Relaxed structures from a DFT study of N2O adsorbed on TiN(111), with a full layer of NH in the places of the next N

They can include metastable forms and reference structures, such as a clean host or a free molecule. Learned potentials proposed many of the starting structures, and made any amorphous part.

A slab (H12N50O13Ti48), relaxed in r2SCAN+rVV10 with the first 48 atoms held:
123
Lattice="10.3475 0 0 -5.1737 8.9612 0 0 0 27" pbc="T T F"
O 1.725 0 5
O 6.898 0 5
O -0.862 1.494 5
O 4.311 1.494 5
O 1.725 2.987 5
O 6.898 2.987 5
O -0.862 4.481 5
O 4.311 4.481 5
O -3.449 5.974 5
O 1.725 5.974 5
O -0.862 7.468 5
O 4.311 7.468 5
Ti 3.449 0 5.95
Ti 8.623 0 5.95
Ti 0.862 1.494 5.95
Ti 6.036 1.494 5.95
Ti -1.725 2.987 5.95
Ti 3.449 2.987 5.95
Ti 0.862 4.481 5.95
Ti 6.036 4.481 5.95
Ti -1.725 5.974 5.95
Ti 3.449 5.974 5.95
Ti -4.311 7.468 5.95
Ti 0.862 7.468 5.95
N 0 0 7.17
N 5.174 0 7.17
N 2.587 1.494 7.17
N 7.761 1.494 7.17
N 0 2.987 7.17
N 5.174 2.987 7.17
N -2.587 4.481 7.17
N 2.587 4.481 7.17
N 0 5.974 7.17
N 5.174 5.974 7.17
N -2.587 7.468 7.17
N 2.587 7.468 7.17
Ti 1.725 0 8.389
Ti 6.898 0 8.389
Ti -0.862 1.494 8.389
Ti 4.311 1.494 8.389
Ti 1.725 2.987 8.389
Ti 6.898 2.987 8.389
Ti -0.862 4.481 8.389
Ti 4.311 4.481 8.389
Ti -3.449 5.974 8.389
Ti 1.725 5.974 8.389
Ti -0.862 7.468 8.389
Ti 4.311 7.468 8.389
N 3.449 0 9.61
N 8.623 0 9.61
N 0.863 1.494 9.611
N 6.036 1.494 9.61
N -1.724 2.987 9.611
N 3.449 2.987 9.611
N 0.863 4.481 9.611
N 6.036 4.481 9.61
N -1.724 5.974 9.61
N 3.449 5.974 9.611
N -4.311 7.468 9.61
N 0.863 7.467 9.611
Ti 0 0 10.835
Ti 5.175 0.001 10.833
Ti 2.587 1.495 10.836
Ti 7.76 1.494 10.833
Ti 0.002 2.988 10.838
Ti 5.176 2.988 10.834
Ti -2.587 4.481 10.834
Ti 2.586 4.481 10.838
Ti 0 5.976 10.836
Ti 5.175 5.975 10.834
Ti -2.586 7.468 10.834
Ti 2.588 7.469 10.835
N 4.313 1.494 12.05
N 1.724 0 12.051
N 6.899 0.001 12.052
N -0.862 1.493 12.05
N 1.724 2.987 12.057
N 6.897 2.987 12.051
N -0.862 4.482 12.052
N 4.312 4.481 12.05
N -3.449 5.975 12.052
N 1.724 5.974 12.052
N -0.862 7.467 12.05
N 4.312 7.469 12.052
Ti 8.626 0.007 13.286
Ti 0.867 1.498 13.29
Ti 6.037 1.498 13.286
Ti -1.727 2.992 13.276
Ti 3.451 2.991 13.286
Ti 0.865 4.484 13.295
Ti 6.034 4.485 13.285
Ti -1.724 5.976 13.285
Ti 3.452 5.982 13.28
Ti -4.309 7.473 13.286
Ti 0.866 7.471 13.284
Ti -1.719 8.959 13.275
N 0.001 0.003 14.359
N 5.173 0.001 14.356
N 2.589 1.492 14.354
N 7.762 1.497 14.356
N -0.003 2.989 14.354
N 5.172 2.988 14.359
N -2.587 4.481 14.355
N 2.59 4.486 14.353
N 0 5.976 14.358
N 5.173 5.975 14.356
N -2.586 7.469 14.355
N 2.588 7.47 14.355
H -0.003 0.004 15.373
H 2.645 1.416 15.363
H 7.757 1.489 15.37
H -0.083 2.944 15.364
H 5.16 2.985 15.373
H 2.627 4.494 15.366
H 7.749 4.466 15.369
H -0.009 5.974 15.373
H 5.164 5.965 15.37
H -2.592 7.455 15.37
H 2.588 7.46 15.369
H -0.001 8.949 15.37
O 0.688 1.967 17.463
N 1.667 2.626 17.477
N 2.602 3.253 17.49

A slab (H12N50O13Ti48), relaxed in r2SCAN+rVV10 with the first 48 atoms held:
123
Lattice="10.3475 0 0 -5.1737 8.9612 0 0 0 27" pbc="T T F"
O 1.725 0 5
O 6.898 0 5
O -0.862 1.494 5
O 4.311 1.494 5
O 1.725 2.987 5
O 6.898 2.987 5
O -0.862 4.481 5
O 4.311 4.481 5
O -3.449 5.974 5
O 1.725 5.974 5
O -0.862 7.468 5
O 4.311 7.468 5
Ti 3.449 0 5.95
Ti 8.623 0 5.95
Ti 0.862 1.494 5.95
Ti 6.036 1.494 5.95
Ti -1.725 2.987 5.95
Ti 3.449 2.987 5.95
Ti 0.862 4.481 5.95
Ti 6.036 4.481 5.95
Ti -1.725 5.974 5.95
Ti 3.449 5.974 5.95
Ti -4.311 7.468 5.95
Ti 0.862 7.468 5.95
N 0 0 7.17
N 5.174 0 7.17
N 2.587 1.494 7.17
N 7.761 1.494 7.17
N 0 2.987 7.17
N 5.174 2.987 7.17
N -2.587 4.481 7.17
N 2.587 4.481 7.17
N 0 5.974 7.17
N 5.174 5.974 7.17
N -2.587 7.468 7.17
N 2.587 7.468 7.17
Ti 1.725 0 8.389
Ti 6.898 0 8.389
Ti -0.862 1.494 8.389
Ti 4.311 1.494 8.389
Ti 1.725 2.987 8.389
Ti 6.898 2.987 8.389
Ti -0.862 4.481 8.389
Ti 4.311 4.481 8.389
Ti -3.449 5.974 8.389
Ti 1.725 5.974 8.389
Ti -0.862 7.468 8.389
Ti 4.311 7.468 8.389
N 3.449 0 9.611
N 8.623 0 9.61
N 0.863 1.494 9.611
N 6.036 1.494 9.611
N -1.724 2.987 9.61
N 3.449 2.987 9.611
N 0.862 4.481 9.61
N 6.036 4.481 9.61
N -1.724 5.975 9.611
N 3.449 5.974 9.611
N -4.311 7.468 9.611
N 0.862 7.468 9.611
Ti 0 0.001 10.836
Ti 5.173 0.001 10.836
Ti 2.588 1.493 10.837
Ti 7.762 1.494 10.833
Ti 0 2.989 10.835
Ti 5.175 2.989 10.834
Ti 2.586 4.482 10.835
Ti 7.759 4.479 10.833
Ti 0.001 5.976 10.836
Ti 5.174 5.974 10.833
Ti -2.585 7.47 10.837
Ti 2.589 7.469 10.835
N 6.897 5.973 12.049
N 1.726 0.001 12.055
N 6.899 0 12.05
N -0.862 1.494 12.052
N 4.31 1.492 12.053
N 1.724 2.988 12.052
N 6.899 2.989 12.05
N -0.862 4.48 12.05
N 4.312 4.481 12.051
N 1.725 5.974 12.052
N -0.862 7.47 12.055
N 4.311 7.468 12.051
Ti 3.451 0.001 13.302
Ti 8.622 0.006 13.287
Ti 0.865 1.497 13.286
Ti 6.039 1.501 13.275
Ti -1.722 2.992 13.284
Ti 3.453 2.991 13.283
Ti 0.866 4.483 13.288
Ti 6.039 4.486 13.287
Ti -1.72 5.975 13.277
Ti 3.451 5.979 13.283
Ti -4.314 7.472 13.279
Ti 0.864 7.469 13.285
N 5.177 0.001 14.357
N 10.346 0.001 14.355
N 2.587 1.496 14.358
N 7.759 1.495 14.356
N 0 2.988 14.357
N 5.175 2.987 14.355
N -2.586 4.484 14.357
N 2.588 4.481 14.356
N 0.001 5.973 14.354
N 5.175 5.976 14.357
N -2.59 7.466 14.355
N 2.586 7.47 14.357
H 5.243 0.05 15.367
H 2.589 1.509 15.372
H 7.755 1.496 15.37
H -0.005 2.981 15.371
H 5.164 2.971 15.369
H -2.585 4.476 15.371
H 2.585 4.469 15.37
H -0.024 5.971 15.368
H 5.162 5.961 15.371
H -2.64 7.366 15.362
H 2.585 7.453 15.371
H 5.168 8.953 15.37
N 3.68 0.496 17.5
O -1.251 7.164 17.466
N -1.376 8.337 17.485

A slab (H12N50O13Ti48), relaxed in r2SCAN+rVV10 with the first 48 atoms held:
123
Lattice="10.3475 0 0 -5.1737 8.9612 0 0 0 27" pbc="T T F"
O 1.725 0 5
O 6.898 0 5
O -0.862 1.494 5
O 4.311 1.494 5
O 1.725 2.987 5
O 6.898 2.987 5
O -0.862 4.481 5
O 4.311 4.481 5
O -3.449 5.974 5
O 1.725 5.974 5
O -0.862 7.468 5
O 4.311 7.468 5
Ti 3.449 0 5.95
Ti 8.623 0 5.95
Ti 0.862 1.494 5.95
Ti 6.036 1.494 5.95
Ti -1.725 2.987 5.95
Ti 3.449 2.987 5.95
Ti 0.862 4.481 5.95
Ti 6.036 4.481 5.95
Ti -1.725 5.974 5.95
Ti 3.449 5.974 5.95
Ti -4.311 7.468 5.95
Ti 0.862 7.468 5.95
N 0 0 7.17
N 5.174 0 7.17
N 2.587 1.494 7.17
N 7.761 1.494 7.17
N 0 2.987 7.17
N 5.174 2.987 7.17
N -2.587 4.481 7.17
N 2.587 4.481 7.17
N 0 5.974 7.17
N 5.174 5.974 7.17
N -2.587 7.468 7.17
N 2.587 7.468 7.17
Ti 1.725 0 8.389
Ti 6.898 0 8.389
Ti -0.862 1.494 8.389
Ti 4.311 1.494 8.389
Ti 1.725 2.987 8.389
Ti 6.898 2.987 8.389
Ti -0.862 4.481 8.389
Ti 4.311 4.481 8.389
Ti -3.449 5.974 8.389
Ti 1.725 5.974 8.389
Ti -0.862 7.468 8.389
Ti 4.311 7.468 8.389
N 3.449 0 9.611
N 8.623 0 9.611
N 0.862 1.493 9.611
N 6.036 1.494 9.61
N -1.724 2.987 9.61
N 3.449 2.987 9.61
N 0.862 4.481 9.61
N 6.036 4.481 9.611
N -1.724 5.974 9.611
N 3.45 5.975 9.611
N -4.311 7.468 9.611
N 0.863 7.468 9.61
Ti 5.175 0.001 10.833
Ti 2.588 1.495 10.835
Ti 7.761 1.496 10.834
Ti -0.001 2.989 10.834
Ti 5.172 2.987 10.833
Ti -2.586 4.481 10.835
Ti 2.587 4.48 10.833
Ti 0.002 5.976 10.834
Ti 5.175 5.977 10.837
Ti -2.587 7.468 10.836
Ti 2.587 7.468 10.836
Ti -5.172 8.96 10.838
N 4.31 4.48 12.049
N -0.861 7.468 12.05
N 6.898 0 12.052
N -0.863 1.494 12.051
N 4.312 1.495 12.051
N 1.725 2.988 12.051
N 6.899 2.987 12.05
N -0.862 4.48 12.051
N -3.45 5.977 12.054
N 1.724 5.975 12.051
N 4.314 7.468 12.056
N -3.45 8.959 12.054
Ti 3.451 0.008 13.278
Ti 8.624 0.004 13.284
Ti 0.866 1.499 13.281
Ti 6.038 1.498 13.283
Ti -1.721 2.99 13.288
Ti 3.453 2.993 13.287
Ti 0.864 4.485 13.283
Ti 6.041 4.482 13.276
Ti -1.723 5.974 13.28
Ti 3.449 5.979 13.282
Ti -4.31 7.471 13.305
Ti 0.861 7.472 13.287
N -0.001 0.005 14.355
N 5.172 0.001 14.356
N 2.587 1.495 14.354
N 7.761 1.494 14.357
N 0.001 2.987 14.356
N 5.175 2.99 14.356
N -2.587 4.481 14.354
N 2.588 4.483 14.357
N -0.002 5.976 14.356
N 5.172 5.972 14.356
N -2.584 7.469 14.358
N 2.585 7.469 14.355
H -0.008 0.038 15.369
H 5.17 0.001 15.371
H 2.572 1.48 15.369
H 7.754 1.486 15.371
H -0.001 2.974 15.37
H 5.176 2.982 15.37
H 2.577 4.468 15.371
H 7.741 4.485 15.368
H 5.152 5.871 15.364
H -0.004 5.956 15.371
H -2.496 7.473 15.367
H 2.58 7.46 15.369
O 6.498 6.005 17.434
N -4.032 7.17 17.475
N -4.204 8.283 17.513

A slab (H12N50O13Ti48), relaxed in rev-vdW-DF2 with the first 48 atoms held:
123
Lattice="10.362 0 0 -5.181 8.9737 0 0 0 27.0378" pbc="T T F"
O 1.727 0 5.007
O 6.908 0 5.007
O -0.863 1.496 5.007
O 4.317 1.496 5.007
O 1.727 2.991 5.007
O 6.908 2.991 5.007
O -0.863 4.487 5.007
O 4.317 4.487 5.007
O -3.454 5.982 5.007
O 1.727 5.982 5.007
O -0.863 7.479 5.007
O 4.317 7.479 5.007
Ti 3.454 0 5.958
Ti 8.635 0 5.958
Ti 0.863 1.496 5.958
Ti 6.045 1.496 5.958
Ti -1.727 2.991 5.958
Ti 3.454 2.991 5.958
Ti 0.863 4.487 5.958
Ti 6.045 4.487 5.958
Ti -1.727 5.982 5.958
Ti 3.454 5.982 5.958
Ti -4.317 7.479 5.958
Ti 0.863 7.479 5.958
N 0 0 7.18
N 5.181 0 7.18
N 2.591 1.496 7.18
N 7.772 1.496 7.18
N 0 2.991 7.18
N 5.181 2.991 7.18
N -2.591 4.487 7.18
N 2.591 4.487 7.18
N 0 5.982 7.18
N 5.181 5.982 7.18
N -2.591 7.479 7.18
N 2.591 7.479 7.18
Ti 1.727 0 8.401
Ti 6.908 0 8.401
Ti -0.863 1.496 8.401
Ti 4.317 1.496 8.401
Ti 1.727 2.991 8.401
Ti 6.908 2.991 8.401
Ti -0.863 4.487 8.401
Ti 4.317 4.487 8.401
Ti -3.454 5.982 8.401
Ti 1.727 5.982 8.401
Ti -0.863 7.479 8.401
Ti 4.317 7.479 8.401
N 3.454 0.001 9.624
N 8.635 0.001 9.623
N 0.864 1.496 9.624
N 6.044 1.496 9.623
N -1.727 2.992 9.624
N 3.454 2.992 9.624
N 0.864 4.487 9.624
N 6.045 4.487 9.623
N -1.726 5.983 9.624
N 3.454 5.983 9.624
N -4.317 7.479 9.623
N 0.864 7.478 9.624
Ti 5.182 0.002 10.85
Ti 7.771 1.496 10.849
Ti 5.183 2.993 10.85
Ti -2.59 4.489 10.85
Ti 5.183 5.984 10.85
Ti 0 0.001 10.851
Ti 2.591 1.498 10.852
Ti 0.002 2.993 10.853
Ti 2.59 4.488 10.853
Ti 0 5.985 10.852
Ti -2.589 7.479 10.85
Ti 2.592 7.48 10.85
N 1.727 0.001 12.067
N 6.908 0.001 12.068
N -0.863 1.496 12.066
N 4.319 1.497 12.066
N 1.727 2.992 12.072
N 6.907 2.992 12.067
N -0.862 4.488 12.068
N 4.319 4.488 12.066
N -3.454 5.983 12.068
N 1.726 5.983 12.068
N -0.863 7.478 12.067
N 4.318 7.48 12.067
Ti 8.637 0.006 13.3
Ti 0.867 1.499 13.304
Ti 6.044 1.499 13.301
Ti -1.729 2.995 13.292
Ti 3.455 2.994 13.299
Ti 0.866 4.489 13.311
Ti 6.043 4.49 13.3
Ti -1.726 5.983 13.3
Ti 3.457 5.99 13.294
Ti -4.316 7.482 13.3
Ti 0.867 7.481 13.299
Ti -1.723 8.972 13.293
N 0.001 0.003 14.384
N 5.18 0.001 14.382
N 2.592 1.494 14.38
N 7.772 1.498 14.381
N -0.003 2.992 14.38
N 5.179 2.993 14.384
N -2.591 4.487 14.38
N 2.593 4.492 14.379
N 0 5.984 14.384
N 5.18 5.984 14.382
N -2.589 7.479 14.381
N 2.591 7.48 14.381
H 2.635 1.445 15.401
H 7.767 1.494 15.405
H -0.071 2.955 15.399
H 5.168 2.99 15.408
H 2.644 4.506 15.4
H 7.763 4.474 15.404
H -0.01 5.986 15.408
H 5.174 5.975 15.405
H -2.594 7.468 15.405
H 2.592 7.473 15.404
H 0 8.967 15.406
H 5.173 8.972 15.408
N 1.681 2.876 17.646
N 2.726 3.318 17.603
O 0.584 2.415 17.682

A slab (H12N50O13Ti48), relaxed in vdW-DF2 with the first 48 atoms held:
123
Lattice="10.6041 0 0 -5.3021 9.1834 0 0 0 27.6696" pbc="T T F"
O 1.768 0 5.124
O 7.069 0 5.124
O -0.883 1.531 5.124
O 4.418 1.531 5.124
O 1.768 3.061 5.124
O 7.069 3.061 5.124
O -0.883 4.592 5.124
O 4.418 4.592 5.124
O -3.535 6.122 5.124
O 1.768 6.122 5.124
O -0.883 7.653 5.124
O 4.418 7.653 5.124
Ti 3.534 0 6.098
Ti 8.837 0 6.098
Ti 0.883 1.531 6.098
Ti 6.186 1.531 6.098
Ti -1.768 3.061 6.098
Ti 3.534 3.061 6.098
Ti 0.883 4.592 6.098
Ti 6.186 4.592 6.098
Ti -1.768 6.122 6.098
Ti 3.534 6.122 6.098
Ti -4.418 7.653 6.098
Ti 0.883 7.653 6.098
N 0 0 7.348
N 5.302 0 7.348
N 2.651 1.531 7.348
N 7.953 1.531 7.348
N 0 3.061 7.348
N 5.302 3.061 7.348
N -2.651 4.592 7.348
N 2.651 4.592 7.348
N 0 6.122 7.348
N 5.302 6.122 7.348
N -2.651 7.653 7.348
N 2.651 7.653 7.348
Ti 1.768 0 8.597
Ti 7.069 0 8.597
Ti -0.883 1.531 8.597
Ti 4.418 1.531 8.597
Ti 1.768 3.061 8.597
Ti 7.069 3.061 8.597
Ti -0.883 4.592 8.597
Ti 4.418 4.592 8.597
Ti -3.535 6.122 8.597
Ti 1.768 6.122 8.597
Ti -0.883 7.653 8.597
Ti 4.418 7.653 8.597
N 3.535 0 9.847
N 8.837 0.001 9.847
N 0.884 1.531 9.848
N 6.186 1.531 9.847
N -1.767 3.062 9.848
N 3.534 3.062 9.848
N 0.884 4.592 9.848
N 6.186 4.592 9.847
N -1.767 6.123 9.848
N 3.535 6.123 9.848
N -4.418 7.653 9.847
N 0.884 7.653 9.848
Ti 0 0 11.103
Ti 5.303 0.002 11.102
Ti 2.651 1.532 11.104
Ti 7.953 1.531 11.101
Ti 0.002 3.063 11.105
Ti 5.305 3.063 11.102
Ti -2.651 4.593 11.102
Ti 2.651 4.593 11.105
Ti 0 6.125 11.105
Ti 5.304 6.124 11.102
Ti -2.65 7.654 11.102
Ti 2.652 7.655 11.102
N 1.766 0 12.345
N 7.069 0.001 12.346
N -0.884 1.53 12.345
N 4.42 1.531 12.345
N 7.068 3.061 12.345
N -0.883 4.593 12.346
N 4.419 4.592 12.345
N -3.535 6.123 12.346
N 1.767 6.122 12.347
N -0.883 7.653 12.345
N 4.419 7.654 12.346
N 1.767 3.062 12.35
Ti 8.84 0.007 13.617
Ti 0.887 1.534 13.617
Ti 6.186 1.534 13.617
Ti -1.769 3.066 13.607
Ti 3.536 3.064 13.614
Ti 0.886 4.594 13.626
Ti 6.184 4.595 13.616
Ti -1.767 6.123 13.615
Ti 3.537 6.129 13.61
Ti -4.417 7.657 13.617
Ti 0.887 7.656 13.614
Ti -1.763 9.181 13.606
N 0.001 0.003 14.697
N 5.301 0 14.694
N 2.653 1.528 14.692
N 7.954 1.533 14.694
N -0.003 3.062 14.692
N 5.3 3.062 14.697
N -2.652 4.592 14.693
N 2.653 4.596 14.693
N 0 6.123 14.697
N 5.301 6.123 14.695
N -2.65 7.654 14.694
N 2.652 7.654 14.694
H -0.003 0.007 15.717
H 2.69 1.48 15.709
H 7.952 1.532 15.714
H -0.06 3.027 15.709
H 5.291 3.061 15.717
H 2.693 4.609 15.711
H 7.947 4.582 15.713
H -0.008 6.127 15.717
H 5.295 6.117 15.714
H -2.653 7.647 15.714
H 2.653 7.65 15.713
H -0.001 9.179 15.714
O 0.671 2.254 17.948
N 1.741 2.8 17.943
N 2.753 3.317 17.927
